Relaxed crystal structures

ScV2Ge (P4mm), relaxed in r2SCAN:
{"group": "P4mm", "cell": {"a": 3.29, "c": 6.068}, "sites": [["Sc", "1a", 0, 0, 0], ["V", "1a", 0, 0, 0.502], ["V", "1b", 0.5, 0.5, 0.2853], ["Ge", "1b", 0.5, 0.5, 0.7217]]}

ScV2Ge (Cmcm), relaxed in r2SCAN:
{"group": "Cmcm", "cell": {"a": 3.505, "b": 18.818, "c": 3.997}, "sites": [["Sc", "4c", 0, 0.3088, 0.25], ["Ge", "4c", 0, 0.1546, 0.25], ["V", "4c", 0, 0.9401, 0.25], ["V", "4c", 0, 0.5519, 0.25]]}

ScV2Ge (P42/n), relaxed in r2SCAN:
{"group": "P4_2/n", "origin": 2, "cell": {"a": 10.112, "c": 5.31}, "sites": [["V", "8g", 0.1739, 0.6558, 0.7108], ["Sc", "8g", 0.0904, 0.2802, 0.5285], ["V", "8g", 0.0696, 0.5304, 0.2374], ["Ge", "8g", 0.0355, 0.2908, 0.0336]]}

ScV2Ge (Pmmm), relaxed in r2SCAN:
{"group": "Pmmm", "cell": {"a": 3.604, "b": 3.865, "c": 18.872}, "sites": [["V", "1b", 0.5, 0, 0], ["V", "1e", 0, 0.5, 0], ["Ge", "2q", 0, 0, 0.0996], ["Sc", "2t", 0.5, 0.5, 0.1342], ["Sc", "2q", 0, 0, 0.2514], ["Ge", "2t", 0.5, 0.5, 0.2884], ["V", "2s", 0.5, 0, 0.3863], ["V", "2r", 0, 0.5, 0.3885], ["V", "1c", 0, 0, 0.5], ["V", "1h", 0.5, 0.5, 0.5]]}

ScV2Ge (P4/mmm), relaxed in r2SCAN:
{"group": "P4/mmm", "cell": {"a": 3.967, "c": 34.667}, "sites": [["V", "2f", 0, 0.5, 0], ["Ge", "2g", 0, 0, 0.053], ["Sc", "2h", 0.5, 0.5, 0.0679], ["Sc", "2g", 0, 0, 0.1352], ["Ge", "2h", 0.5, 0.5, 0.1501], ["V", "4i", 0, 0.5, 0.2031], ["Ge", "2h", 0.5, 0.5, 0.2562], ["Sc", "2g", 0, 0, 0.2707], ["Sc", "2h", 0.5, 0.5, 0.3382], ["Ge", "2g", 0, 0, 0.3535], ["V", "4i", 0, 0.5, 0.4064], ["V", "2g", 0, 0, 0.4562], ["V", "2h", 0.5, 0.5, 0.4534], ["V", "2e", 0, 0.5, 0.5]]}

ScV2Ge (I41/amd), relaxed in r2SCAN:
{"group": "I4_1/amd", "origin": 2, "cell": {"a": 3.714, "c": 37.839}, "sites": [["Ge", "8e", 0, 0.25, 0.0773], ["Sc", "8e", 0, 0.25, 0.1537], ["V", "8e", 0, 0.25, 0.9719], ["V", "8e", 0, 0.25, 0.2776]]}

ScV2Ge (P4/mmm), relaxed in r2SCAN:
{"group": "P4/mmm", "cell": {"a": 3.971, "c": 51.828}, "sites": [["V", "2f", 0, 0.5, 0], ["Ge", "2g", 0, 0, 0.0354], ["Sc", "2h", 0.5, 0.5, 0.0454], ["Sc", "2g", 0, 0, 0.0904], ["Ge", "2h", 0.5, 0.5, 0.1003], ["V", "4i", 0, 0.5, 0.1357], ["Ge", "2h", 0.5, 0.5, 0.1711], ["Sc", "2g", 0, 0, 0.1811], ["Sc", "2h", 0.5, 0.5, 0.2261], ["Ge", "2g", 0, 0, 0.236], ["V", "4i", 0, 0.5, 0.2715], ["Ge", "2g", 0, 0, 0.3069], ["Sc", "2h", 0.5, 0.5, 0.3166], ["Sc", "2g", 0, 0, 0.3618], ["Ge", "2h", 0.5, 0.5, 0.372], ["V", "4i", 0, 0.5, 0.4072], ["V", "2h", 0.5, 0.5, 0.4399], ["V", "2g", 0, 0, 0.4381], ["V", "4i", 0, 0.5, 0.469], ["V", "1b", 0, 0, 0.5], ["V", "1d", 0.5, 0.5, 0.5]]}

ScV2Ge (Cmcm), relaxed in r2SCAN:
{"group": "Cmcm", "cell": {"a": 3.44, "b": 56.468, "c": 3.995}, "sites": [["V", "4c", 0, 0.0178, 0.25], ["V", "4c", 0, 0.4818, 0.25], ["V", "4c", 0, 0.9439, 0.25], ["V", "4c", 0, 0.5537, 0.25], ["Ge", "4c", 0, 0.0879, 0.25], ["Sc", "4c", 0, 0.3987, 0.25], ["Sc", "4c", 0, 0.1393, 0.25], ["Ge", "4c", 0, 0.3471, 0.25], ["V", "4c", 0, 0.8134, 0.25], ["V", "4c", 0, 0.6837, 0.25], ["Ge", "4c", 0, 0.2173, 0.25], ["Sc", "4c", 0, 0.2689, 0.25]]}
